Relaxed surfaces of NdN (R3m)

Miller indices refer to the conventional cell with roughly a = 3.6 Å, c = 8.9 Å. A slab's termination, or an adsorbate's site, needn't be the most stable one. Unless it was free, the lattice is the bulk crystal's, which may come from another functional.

A (01-12) slab (6 N and 6 Nd atoms), relaxed in r2SCAN+rVV10 with the first 4 atoms held:
12
Lattice="3.6348 0 0 0 3.6364 0 0 0 28.4254" pbc="T T F"
N 0.092 0 12.902
Nd 1.837 1.818 12.953
Nd 0.021 0 15.524
N 1.911 1.818 15.472
N 0.114 0 7.939
Nd 1.84 1.818 7.852
N 1.864 1.818 10.298
Nd 0.033 0 10.351
N 0.05 0 18.138
Nd 1.852 1.818 18.087
N 1.926 1.818 20.489
Nd 0.025 0 20.583
